Relaxed crystal structures

OsSbP (Pmn21), relaxed in r2SCAN:
{"group": "Pmn2_1", "cell": {"a": 3.093, "b": 5.556, "c": 6.308}, "sites": [["Os", "2a", 0, 0.7125, 0], ["Sb", "2a", 0, 0.913, 0.3793], ["P", "2a", 0, 0.563, 0.6477]]}
